Relaxed structures from a DFT study of an adlayer of CO on Mo/N-terminated β-Mo2N(001)

They can include metastable forms and reference structures, such as a clean host or a free molecule. Learned potentials proposed many of the starting structures, and made any amorphous part.

A slab (C18Mo72N36O18), relaxed in rev-vdW-DF2 with the first 72 atoms held:
144
Lattice="12.0037 0 0 -3.0009 9.0027 0 0 0 27.5" pbc="T T F"
Mo 1.511 1.5 6
Mo 7.512 1.5 6
Mo -1.49 4.501 6
Mo 4.511 4.501 6
Mo 1.51 7.502 6
Mo 7.512 7.502 6
N 0.01 0 6.094
N 6.012 0 6.094
N 3.011 3.001 6.094
N 9.013 3.001 6.094
N 0.01 6.002 6.094
N 6.012 6.002 6.094
Mo 4.511 1.5 6.189
Mo 10.513 1.5 6.189
Mo 1.511 4.501 6.189
Mo 7.512 4.501 6.189
Mo -1.49 7.502 6.189
Mo 4.511 7.502 6.189
Mo 3.011 0 7.997
Mo 9.013 0 7.997
Mo 0.01 3.001 7.997
Mo 6.012 3.001 7.997
Mo 3.011 6.002 7.997
Mo 9.013 6.002 7.997
N 1.511 1.5 8.091
N 7.512 1.5 8.091
N -1.49 4.501 8.091
N 4.511 4.501 8.091
N 1.51 7.502 8.091
N 7.512 7.502 8.091
Mo 0.01 0 8.185
Mo 6.012 0 8.185
Mo 3.011 3.001 8.185
Mo 9.013 3.001 8.185
Mo 0.01 6.002 8.185
Mo 6.012 6.002 8.185
Mo 4.511 1.5 9.993
Mo 10.513 1.5 9.993
Mo 1.511 4.501 9.993
Mo 7.512 4.501 9.993
Mo -1.49 7.502 9.993
Mo 4.511 7.502 9.993
N 3.011 0 10.088
N 9.013 0 10.088
N 0.01 3.001 10.088
N 6.012 3.001 10.088
N 3.011 6.002 10.088
N 9.013 6.002 10.088
Mo 1.511 1.5 10.182
Mo 7.512 1.5 10.182
Mo -1.49 4.501 10.182
Mo 4.511 4.501 10.182
Mo 1.51 7.502 10.182
Mo 7.512 7.502 10.182
Mo 0.01 0 11.99
Mo 6.012 0 11.99
Mo 3.011 3.001 11.99
Mo 9.013 3.001 11.99
Mo 0.01 6.002 11.99
Mo 6.012 6.002 11.99
N 4.511 1.5 12.084
N 10.513 1.5 12.084
N 1.511 4.501 12.084
N 7.512 4.501 12.084
N -1.49 7.502 12.084
N 4.511 7.502 12.084
Mo 3.011 0 12.178
Mo 9.013 0 12.178
Mo 0.01 3.001 12.178
Mo 6.012 3.001 12.178
Mo 3.011 6.002 12.178
Mo 9.013 6.002 12.178
Mo 1.494 1.536 13.875
Mo 7.496 1.463 13.943
Mo -1.491 4.49 13.905
N 6.035 0.006 14.036
N 8.99 3.005 14.039
N 2.961 3.052 14.022
N -0.012 0.034 14.063
Mo 4.537 4.523 14.104
Mo 7.434 4.487 14.139
N -0.041 6.019 14.126
N 6.005 6.007 14.098
Mo 1.576 7.536 14.133
Mo 4.54 7.497 14.07
Mo 4.441 1.436 14.172
Mo 7.441 7.511 14.182
Mo 10.526 1.544 14.264
Mo 1.512 4.584 14.319
Mo -1.459 7.605 14.311
N 1.444 1.885 15.828
Mo 5.948 2.787 15.844
N 10.312 4.509 15.868
N 7.51 1.425 15.986
N 2.26 7.502 16.03
N 4.801 4.59 16.139
Mo 2.588 0.298 16.221
Mo 9.114 2.875 16.213
Mo 3.325 3.072 16.158
N 7.271 7.161 16.18
Mo 8.965 0.002 16.309
Mo 0.571 6.349 16.257
Mo 8.789 8.555 16.27
C 4.51 1.314 16.418
Mo -0.125 3.25 16.418
C 7.456 4.202 16.443
C 10.594 1.389 16.459
C -1.449 7.421 16.482
Mo 8.826 5.782 16.635
Mo 3.365 5.959 16.645
C 1.705 4.604 16.654
O 4.356 0.436 17.426
O -0.458 1.436 17.433
O -1.33 6.446 17.411
Mo 3.347 8.801 17.436
Mo 6.177 5.597 17.483
O 1.548 3.647 17.6
O 6.754 3.641 17.567
C 4.895 7.438 17.576
C 2.002 0.661 18.162
C 3.83 2.893 18.167
C 9.293 0.281 18.311
C 9.119 2.934 18.261
C -0.562 4.107 18.255
C 0.733 6.883 18.279
C 8.779 8.114 18.282
C 3.148 5.505 18.591
C 8.331 5.568 18.596
O 5.676 7.134 18.616
C 6.736 1.209 18.831
O 1.856 0.927 19.266
O 4.097 2.64 19.25
O -0.592 4.447 19.348
C 3.141 8.135 19.261
O 9.532 0.457 19.422
O 9.146 2.984 19.408
C 5.786 4.943 19.362
O 0.578 7.144 19.382
O 8.891 8.093 19.424
O 2.868 5.221 19.674
O 8.581 5.521 19.741
O 6.755 1.848 19.795
O 3.153 7.905 20.397
O 5.773 4.721 20.486
